Relaxed crystal structures

NaVCl3 (Pnnm), relaxed in PBE:
{"group": "Pnnm", "cell": {"a": 5.907, "b": 12.191, "c": 6.992}, "sites": [["Na", "4g", 0.1443, 0.2831, 0], ["V", "2a", 0, 0, 0], ["V", "2d", 0, 0.5, 0.5], ["Cl", "4g", 0.2516, 0.8386, 0], ["Cl", "8h", 0.2482, 0.5872, 0.2613]]}

CsNbBr3 (P63/mmc), relaxed in PBE:
{"group": "P6_3/mmc", "cell": {"a": 8.168, "c": 5.828}, "sites": [["Cs", "2c", "1/3", "2/3", 0.25], ["Nb", "2a", 0, 0, 0], ["Br", "6h", 0.8363, 0.6726, 0.25]]}

LiVCl3 (P63/mmc), relaxed in PBE:
{"group": "P6_3/mmc", "cell": {"a": 7.352, "c": 6.142}, "sites": [["Li", "2c", "1/3", "2/3", 0.25], ["V", "2a", 0, 0, 0], ["Cl", "6h", 0.1522, 0.3044, 0.25]]}
